Relaxed structures from a DFT study of the reaction Si2H6(g) → SiH3* + SiH3* (dissociative adsorption) at the two atoms of one dimer (bare Si and bare Si) on otherwise H-covered Si0.75Ge0.25(001)-2×1

They can include metastable forms and reference structures, such as a clean host or a free molecule. Learned potentials proposed many of the starting structures, and made any amorphous part.

A slab (Ge27H46Si85), relaxed in r2SCAN+rVV10 with the first 64 atoms held:
158
Lattice="15.5313 0 0 0 15.5313 0 0 0 27.5" pbc="T T F"
H 1.941 0.808 6.032
H 5.824 0.808 6.032
H 9.707 0.808 6.032
H 13.59 0.77 6
H 1.941 3.074 6.032
H 5.824 3.074 6.032
H 9.707 3.074 6.032
H 13.59 3.112 6
H 1.941 4.691 6.032
H 5.824 4.691 6.032
H 9.707 4.653 6
H 13.59 4.653 6
H 1.941 6.957 6.032
H 5.824 6.957 6.032
H 9.707 6.995 6
H 13.59 6.995 6
H 1.941 8.536 6
H 5.824 8.574 6.032
H 9.707 8.574 6.032
H 13.59 8.574 6.032
H 5.824 10.84 6.032
H 9.707 10.84 6.032
H 13.59 10.84 6.032
H 1.941 10.878 6
H 1.941 12.457 6.032
H 5.824 12.457 6.032
H 9.707 12.457 6.032
H 13.59 12.457 6.032
H 1.941 14.723 6.032
H 5.824 14.723 6.032
H 9.707 14.723 6.032
H 13.59 14.723 6.032
Si 1.941 1.941 7
Si 5.824 1.941 7
Si 9.707 1.941 7
Ge 13.59 1.941 7
Si 1.941 5.824 7
Si 5.824 5.824 7
Ge 9.707 5.824 7
Ge 13.59 5.824 7
Ge 1.941 9.707 7
Si 5.824 9.707 7
Si 9.707 9.707 7
Si 13.59 9.707 7
Si 1.941 13.59 7
Si 5.824 13.59 7
Si 9.707 13.59 7
Si 13.59 13.59 7
Si 0 1.941 8.373
Ge 3.883 1.941 8.373
Si 7.766 1.941 8.373
Si 11.649 1.941 8.373
Ge 0 5.824 8.373
Si 3.883 5.824 8.373
Si 7.766 5.824 8.373
Si 11.649 5.824 8.373
Si 0 9.707 8.373
Si 3.883 9.707 8.373
Si 7.766 9.707 8.373
Si 11.649 9.707 8.373
Ge 0 13.59 8.373
Ge 3.883 13.59 8.373
Si 7.766 13.59 8.373
Si 11.649 13.59 8.373
Si 7.734 0 9.731
Si 3.902 3.909 9.744
Si 7.711 3.886 9.711
Si 11.702 3.88 9.703
Si 15.505 3.857 9.747
Si 0.004 7.792 9.736
Si 3.905 7.768 9.725
Si 0 11.623 9.735
Si 3.9 11.623 9.737
Si 7.757 11.648 9.709
Si 11.669 11.651 9.706
Ge 11.679 -0.002 9.765
Si 15.501 0.026 9.752
Ge 7.724 7.764 9.769
Ge 11.653 7.767 9.757
Ge 3.911 15.528 9.812
Si 1.936 3.883 11.021
Ge 9.712 3.879 11.004
Si 1.951 7.769 11.021
Si 1.949 11.638 11.025
Si 9.716 11.661 10.985
Si 9.674 15.53 11.041
Si 1.902 0.006 11.065
Si 9.695 7.776 11.099
Si 13.618 0.009 11.208
Si 13.586 3.842 11.159
Si 5.817 3.891 11.152
Si 5.779 7.766 11.186
Ge 13.625 7.792 11.21
Ge 5.838 11.661 11.186
Ge 13.597 11.656 11.179
Si 5.863 15.509 11.208
Si 1.929 1.956 12.346
Si 1.923 5.824 12.331
Si 1.944 9.702 12.343
Si 9.698 9.751 12.344
Si 1.94 13.58 12.341
Si 9.688 13.581 12.317
Si 9.702 1.925 12.351
Si 9.699 5.823 12.379
Si 13.556 1.94 12.588
Ge 5.793 1.95 12.592
Ge 5.791 5.822 12.613
Ge 13.604 5.78 12.619
Si 13.606 9.729 12.641
Si 5.841 13.607 12.622
Si 13.629 13.613 12.594
Ge 5.841 9.677 12.658
Si 11.522 1.937 13.832
Si 3.725 1.971 13.846
Si 3.714 5.822 13.849
Si 0.125 9.712 13.847
Si 11.552 9.765 13.842
Si 0.123 13.577 13.841
Si 3.774 13.593 13.817
Si 7.894 13.569 13.837
Ge 11.551 13.594 13.834
Ge 7.877 1.916 13.893
Ge 0.078 1.956 13.869
Si 0.141 5.821 13.864
Si 11.538 5.768 13.879
Ge 7.887 5.886 13.933
Si 3.739 9.676 13.862
Si 7.937 9.679 13.898
Si 10.612 7.776 14.624
Ge 3.148 0.001 15.082
Si 10.915 0.017 15.067
Si 10.942 3.847 15.097
Si 0.739 3.91 15.102
Si 3.14 3.894 15.073
Si 0.714 7.771 15.061
Si 3.121 7.752 15.07
Si 0.708 11.647 15.064
Ge 3.155 11.65 15.086
Si 8.482 11.648 15.067
Si 10.887 11.652 15.087
Si 0.704 15.502 15.071
Si 8.513 15.473 15.082
Ge 8.507 3.88 15.184
Si 8.421 7.822 15.287
H 11.463 0.014 16.456
H 11.546 3.839 16.461
H 0.205 3.924 16.496
H 3.7 3.894 16.457
H 3.651 7.74 16.465
H 0.169 7.771 16.45
H 0.166 11.646 16.454
H 11.438 11.648 16.473
H 3.703 11.671 16.521
H 7.962 11.68 16.466
H 7.99 15.449 16.479
H 0.171 15.488 16.465
H 3.703 15.526 16.514
H 7.998 3.852 16.633

A slab (Ge27H52Si87), relaxed in r2SCAN+rVV10 with the first 64 atoms held:
166
Lattice="15.5313 0 0 0 15.5313 0 0 0 27.5" pbc="T T F"
H 1.941 0.808 6.032
H 5.824 0.808 6.032
H 9.707 0.808 6.032
H 13.59 0.77 6
H 1.941 3.074 6.032
H 5.824 3.074 6.032
H 9.707 3.074 6.032
H 13.59 3.112 6
H 1.941 4.691 6.032
H 5.824 4.691 6.032
H 9.707 4.653 6
H 13.59 4.653 6
H 1.941 6.957 6.032
H 5.824 6.957 6.032
H 9.707 6.995 6
H 13.59 6.995 6
H 1.941 8.536 6
H 5.824 8.574 6.032
H 9.707 8.574 6.032
H 13.59 8.574 6.032
H 5.824 10.84 6.032
H 9.707 10.84 6.032
H 13.59 10.84 6.032
H 1.941 10.878 6
H 1.941 12.457 6.032
H 5.824 12.457 6.032
H 9.707 12.457 6.032
H 13.59 12.457 6.032
H 1.941 14.723 6.032
H 5.824 14.723 6.032
H 9.707 14.723 6.032
H 13.59 14.723 6.032
Si 1.941 1.941 7
Si 5.824 1.941 7
Si 9.707 1.941 7
Ge 13.59 1.941 7
Si 1.941 5.824 7
Si 5.824 5.824 7
Ge 9.707 5.824 7
Ge 13.59 5.824 7
Ge 1.941 9.707 7
Si 5.824 9.707 7
Si 9.707 9.707 7
Si 13.59 9.707 7
Si 1.941 13.59 7
Si 5.824 13.59 7
Si 9.707 13.59 7
Si 13.59 13.59 7
Si 0 1.941 8.373
Ge 3.883 1.941 8.373
Si 7.766 1.941 8.373
Si 11.649 1.941 8.373
Ge 0 5.824 8.373
Si 3.883 5.824 8.373
Si 7.766 5.824 8.373
Si 11.649 5.824 8.373
Si 0 9.707 8.373
Si 3.883 9.707 8.373
Si 7.766 9.707 8.373
Si 11.649 9.707 8.373
Ge 0 13.59 8.373
Ge 3.883 13.59 8.373
Si 7.766 13.59 8.373
Si 11.649 13.59 8.373
Si 7.736 -0.001 9.73
Si 3.903 3.909 9.744
Si 7.715 3.887 9.713
Si 11.699 3.882 9.709
Si 15.503 3.858 9.75
Si 0.005 7.791 9.736
Si 3.904 7.768 9.724
Si 3.899 11.623 9.737
Si 7.756 11.65 9.708
Si 15.529 11.623 9.736
Si 11.665 11.65 9.709
Ge 11.679 -0.001 9.766
Si 15.501 0.025 9.752
Ge 7.723 7.763 9.764
Ge 11.657 7.766 9.753
Ge 3.912 15.527 9.811
Si 9.674 -0.001 11.042
Si 1.937 3.882 11.02
Ge 9.711 3.887 11.018
Si 1.951 7.767 11.022
Si 1.948 11.637 11.024
Si 9.71 11.66 10.99
Si 1.903 0.003 11.063
Si 9.697 7.774 11.084
Si 13.618 0.009 11.21
Si 13.584 3.847 11.166
Si 5.82 3.893 11.151
Si 5.779 7.767 11.179
Ge 13.628 7.789 11.208
Ge 5.837 11.659 11.184
Ge 13.594 11.653 11.182
Si 5.865 15.507 11.205
Si 1.932 1.953 12.342
Si 1.926 5.821 12.334
Si 1.943 9.7 12.343
Si 9.68 9.742 12.331
Si 1.94 13.578 12.341
Si 9.687 13.582 12.32
Si 9.702 1.926 12.355
Si 9.696 5.839 12.384
Ge 5.801 1.948 12.586
Si 13.555 1.942 12.591
Ge 5.808 5.826 12.605
Ge 13.599 5.786 12.633
Si 13.599 9.722 12.641
Si 5.843 13.605 12.62
Si 13.627 13.612 12.596
Ge 5.85 9.676 12.651
Si 11.521 1.943 13.836
Si 3.734 1.965 13.837
Si 3.73 5.82 13.838
Si 0.122 9.709 13.848
Si 11.524 9.748 13.809
Si 0.123 13.575 13.842
Si 3.776 13.591 13.815
Si 7.893 13.565 13.841
Ge 11.551 13.594 13.839
Ge 7.876 1.922 13.897
Ge 0.082 1.952 13.866
Si 0.144 5.814 13.875
Si 11.522 5.801 13.885
Ge 7.892 5.938 13.938
Si 7.939 9.642 13.901
Si 3.748 9.676 13.853
Si 10.617 7.797 14.761
Ge 3.153 0 15.079
Si 10.913 0.02 15.071
Si 0.766 3.898 15.1
Si 3.163 3.891 15.061
Si 10.929 3.863 15.086
Si 3.145 7.749 15.06
Si 0.742 7.77 15.051
Si 0.711 11.644 15.063
Ge 3.159 11.645 15.083
Si 8.477 11.628 15.051
Si 10.883 11.635 15.066
Si 0.709 15.5 15.07
Si 8.51 15.474 15.083
Ge 8.493 3.907 15.166
Si 8.344 7.835 15.404
H 3.72 3.889 16.446
H 13.384 9.105 16.396
H 11.459 0.017 16.461
H 11.517 3.841 16.459
H 0.261 3.889 16.504
H 13.818 5.475 16.501
H 3.666 7.739 16.459
H 0.227 7.777 16.455
H 11.31 7.864 16.475
H 0.169 11.641 16.455
H 11.438 11.609 16.455
H 3.704 11.666 16.519
H 7.969 11.661 16.455
H 0.177 15.488 16.465
H 3.708 15.526 16.511
H 7.99 15.45 16.483
H 7.998 3.87 16.621
Si 12.578 8.227 17.276
Si 13.549 6.167 17.784
H 12.044 8.99 18.429
H 14.807 6.36 18.543
H 12.585 5.384 18.594

A slab (Ge27H52Si87), relaxed in r2SCAN+rVV10 with the first 64 atoms held:
166
Lattice="15.5313 0 0 0 15.5313 0 0 0 27.5" pbc="T T F"
H 1.941 0.808 6.032
H 5.824 0.808 6.032
H 9.707 0.808 6.032
H 13.59 0.77 6
H 1.941 3.074 6.032
H 5.824 3.074 6.032
H 9.707 3.074 6.032
H 13.59 3.112 6
H 1.941 4.691 6.032
H 5.824 4.691 6.032
H 9.707 4.653 6
H 13.59 4.653 6
H 1.941 6.957 6.032
H 5.824 6.957 6.032
H 9.707 6.995 6
H 13.59 6.995 6
H 1.941 8.536 6
H 5.824 8.574 6.032
H 9.707 8.574 6.032
H 13.59 8.574 6.032
H 5.824 10.84 6.032
H 9.707 10.84 6.032
H 13.59 10.84 6.032
H 1.941 10.878 6
H 1.941 12.457 6.032
H 5.824 12.457 6.032
H 9.707 12.457 6.032
H 13.59 12.457 6.032
H 1.941 14.723 6.032
H 5.824 14.723 6.032
H 9.707 14.723 6.032
H 13.59 14.723 6.032
Si 1.941 1.941 7
Si 5.824 1.941 7
Si 9.707 1.941 7
Ge 13.59 1.941 7
Si 1.941 5.824 7
Si 5.824 5.824 7
Ge 9.707 5.824 7
Ge 13.59 5.824 7
Ge 1.941 9.707 7
Si 5.824 9.707 7
Si 9.707 9.707 7
Si 13.59 9.707 7
Si 1.941 13.59 7
Si 5.824 13.59 7
Si 9.707 13.59 7
Si 13.59 13.59 7
Si 0 1.941 8.373
Ge 3.883 1.941 8.373
Si 7.766 1.941 8.373
Si 11.649 1.941 8.373
Ge 0 5.824 8.373
Si 3.883 5.824 8.373
Si 7.766 5.824 8.373
Si 11.649 5.824 8.373
Si 0 9.707 8.373
Si 3.883 9.707 8.373
Si 7.766 9.707 8.373
Si 11.649 9.707 8.373
Ge 0 13.59 8.373
Ge 3.883 13.59 8.373
Si 7.766 13.59 8.373
Si 11.649 13.59 8.373
Si 7.733 0 9.729
Si 3.902 3.909 9.744
Si 7.71 3.886 9.712
Si 11.697 3.882 9.708
Si 15.504 3.857 9.748
Si 0.006 7.791 9.735
Si 3.906 7.768 9.725
Si 0 11.623 9.735
Si 3.901 11.623 9.738
Si 7.757 11.647 9.711
Si 11.665 11.649 9.71
Si 15.502 0.026 9.751
Ge 7.724 7.764 9.767
Ge 11.656 7.767 9.753
Ge 3.911 15.527 9.812
Ge 11.68 15.529 9.764
Si 1.936 3.884 11.021
Ge 9.706 3.883 11.014
Si 1.953 7.769 11.02
Si 1.95 11.638 11.024
Si 9.712 11.652 10.996
Si 9.673 15.528 11.036
Si 1.903 0.006 11.064
Si 9.698 7.774 11.089
Si 13.62 0.011 11.206
Si 13.584 3.845 11.16
Si 5.817 3.894 11.153
Si 5.78 7.766 11.185
Ge 13.627 7.792 11.205
Ge 5.839 11.656 11.189
Ge 13.596 11.655 11.177
Si 5.863 15.507 11.207
Si 1.929 1.957 12.345
Si 1.925 5.824 12.331
Si 1.947 9.702 12.343
Si 9.692 9.737 12.348
Si 1.941 13.58 12.34
Si 9.684 13.581 12.315
Si 9.703 1.921 12.35
Si 9.688 5.833 12.38
Ge 5.793 1.949 12.587
Si 13.555 1.941 12.587
Ge 5.803 5.825 12.614
Ge 13.601 5.784 12.621
Si 13.607 9.726 12.638
Si 5.844 13.604 12.623
Si 13.631 13.614 12.588
Ge 5.854 9.674 12.661
Si 11.522 1.941 13.833
Si 3.727 1.971 13.844
Si 3.72 5.823 13.846
Si 0.126 9.711 13.844
Si 11.545 9.752 13.825
Si 0.123 13.577 13.84
Si 3.776 13.593 13.816
Si 7.896 13.563 13.843
Ge 11.553 13.6 13.822
Ge 7.876 1.915 13.886
Ge 0.078 1.956 13.868
Si 0.141 5.822 13.863
Si 11.522 5.784 13.862
Ge 7.891 5.932 13.946
Si 7.946 9.641 13.916
Si 3.746 9.674 13.86
Si 10.672 7.784 14.777
Ge 3.149 0.002 15.08
Si 10.916 0.018 15.066
Si 0.742 3.911 15.1
Si 3.143 3.896 15.069
Si 10.935 3.86 15.087
Si 0.718 7.772 15.058
Si 3.125 7.751 15.069
Si 0.709 11.647 15.061
Ge 3.157 11.648 15.084
Si 8.491 11.631 15.058
Si 10.899 11.652 15.063
Si 0.705 15.502 15.069
Si 8.513 15.473 15.081
Ge 8.494 3.892 15.16
Si 8.381 7.826 15.402
H 11.579 7.695 16.31
H 0.171 7.772 16.449
H 11.465 11.673 16.445
H 11.465 0.01 16.454
H 0.209 3.925 16.495
H 3.7 3.894 16.455
H 11.539 3.854 16.454
H 3.653 7.739 16.465
H 0.167 11.645 16.452
H 3.701 11.671 16.52
H 7.988 11.668 16.465
H 0.172 15.487 16.464
H 3.703 15.526 16.513
H 7.993 15.454 16.48
H 7.977 3.823 16.606
H 10.444 9.559 17.405
H 9.49 5.496 17.671
Si 11.049 8.239 17.676
H 12.356 8.432 18.368
Si 9.674 6.607 18.63
H 8.381 7.195 19.041
H 10.385 6.095 19.834

A slab (Ge27H52Si87), relaxed in r2SCAN+rVV10 with the first 64 atoms held:
166
Lattice="15.5313 0 0 0 15.5313 0 0 0 27.5" pbc="T T F"
H 1.941 0.808 6.032
H 5.824 0.808 6.032
H 9.707 0.808 6.032
H 13.59 0.77 6
H 1.941 3.074 6.032
H 5.824 3.074 6.032
H 9.707 3.074 6.032
H 13.59 3.112 6
H 1.941 4.691 6.032
H 5.824 4.691 6.032
H 9.707 4.653 6
H 13.59 4.653 6
H 1.941 6.957 6.032
H 5.824 6.957 6.032
H 9.707 6.995 6
H 13.59 6.995 6
H 1.941 8.536 6
H 5.824 8.574 6.032
H 9.707 8.574 6.032
H 13.59 8.574 6.032
H 5.824 10.84 6.032
H 9.707 10.84 6.032
H 13.59 10.84 6.032
H 1.941 10.878 6
H 1.941 12.457 6.032
H 5.824 12.457 6.032
H 9.707 12.457 6.032
H 13.59 12.457 6.032
H 1.941 14.723 6.032
H 5.824 14.723 6.032
H 9.707 14.723 6.032
H 13.59 14.723 6.032
Si 1.941 1.941 7
Si 5.824 1.941 7
Si 9.707 1.941 7
Ge 13.59 1.941 7
Si 1.941 5.824 7
Si 5.824 5.824 7
Ge 9.707 5.824 7
Ge 13.59 5.824 7
Ge 1.941 9.707 7
Si 5.824 9.707 7
Si 9.707 9.707 7
Si 13.59 9.707 7
Si 1.941 13.59 7
Si 5.824 13.59 7
Si 9.707 13.59 7
Si 13.59 13.59 7
Si 0 1.941 8.373
Ge 3.883 1.941 8.373
Si 7.766 1.941 8.373
Si 11.649 1.941 8.373
Ge 0 5.824 8.373
Si 3.883 5.824 8.373
Si 7.766 5.824 8.373
Si 11.649 5.824 8.373
Si 0 9.707 8.373
Si 3.883 9.707 8.373
Si 7.766 9.707 8.373
Si 11.649 9.707 8.373
Ge 0 13.59 8.373
Ge 3.883 13.59 8.373
Si 7.766 13.59 8.373
Si 11.649 13.59 8.373
Si 7.734 0 9.731
Si 3.903 3.91 9.746
Si 7.709 3.886 9.712
Si 11.697 3.881 9.708
Si 15.503 3.857 9.748
Si 0.006 7.791 9.735
Si 3.906 7.768 9.725
Si 0.001 11.623 9.735
Si 3.902 11.623 9.739
Si 7.757 11.648 9.711
Si 11.666 11.65 9.709
Si 15.502 0.026 9.751
Ge 7.722 7.763 9.765
Ge 11.656 7.767 9.751
Ge 3.911 15.528 9.813
Ge 11.679 15.53 9.765
Si 1.935 3.885 11.022
Ge 9.705 3.88 11.012
Si 1.953 7.769 11.02
Si 1.951 11.639 11.024
Si 9.712 11.655 10.993
Si 9.674 15.526 11.04
Si 1.903 0.007 11.065
Si 9.696 7.772 11.083
Si 13.619 0.009 11.207
Si 13.584 3.846 11.161
Si 5.818 3.896 11.156
Si 5.78 7.765 11.185
Ge 13.628 7.791 11.203
Ge 5.84 11.656 11.19
Ge 13.597 11.656 11.177
Si 5.864 15.508 11.209
Si 1.928 1.958 12.347
Si 1.924 5.825 12.333
Si 1.948 9.703 12.343
Si 9.686 9.736 12.338
Si 1.941 13.581 12.341
Si 9.688 13.579 12.32
Si 9.7 1.921 12.352
Si 9.685 5.83 12.373
Si 13.556 1.941 12.586
Ge 5.794 1.951 12.591
Ge 5.806 5.827 12.618
Ge 13.599 5.786 12.621
Si 13.608 9.726 12.634
Si 5.844 13.605 12.623
Si 13.629 13.613 12.593
Ge 5.856 9.672 12.661
Si 11.522 1.937 13.829
Si 3.726 1.973 13.846
Si 3.721 5.824 13.847
Si 0.126 9.713 13.843
Si 11.541 9.751 13.809
Si 0.124 13.578 13.84
Si 3.776 13.594 13.817
Si 7.896 13.562 13.842
Ge 11.553 13.592 13.836
Ge 7.876 1.918 13.895
Ge 0.076 1.957 13.869
Si 0.138 5.825 13.865
Si 11.517 5.793 13.855
Ge 7.898 5.939 13.95
Si 7.95 9.637 13.914
Si 3.748 9.676 13.859
Si 10.649 7.79 14.756
Ge 3.149 0.002 15.081
Si 10.915 0.017 15.068
Si 0.738 3.913 15.102
Si 3.141 3.898 15.072
Si 10.939 3.86 15.074
Si 0.724 7.775 15.057
Si 3.13 7.753 15.068
Si 0.711 11.648 15.061
Ge 3.158 11.648 15.084
Si 8.486 11.628 15.055
Si 10.893 11.635 15.069
Si 0.704 15.503 15.07
Si 8.513 15.472 15.083
Ge 8.5 3.899 15.165
Si 8.381 7.832 15.418
H 11.604 8.02 16.334
H 11.553 3.844 16.439
H 11.464 0.014 16.457
H 0.198 3.93 16.495
H 3.697 3.896 16.458
H 13.266 6.281 16.547
H 3.657 7.743 16.464
H 0.186 7.781 16.452
H 0.168 11.644 16.452
H 11.449 11.614 16.456
H 3.703 11.67 16.52
H 7.978 11.665 16.46
H 7.994 15.449 16.483
H 0.171 15.487 16.465
H 3.702 15.527 16.514
H 8.004 3.852 16.62
Si 12.365 7.14 17.35
H 9.695 5.483 17.762
H 13.152 8.143 18.112
Si 10.764 6.022 18.632
H 11.451 4.923 19.353
H 10.2 6.982 19.612
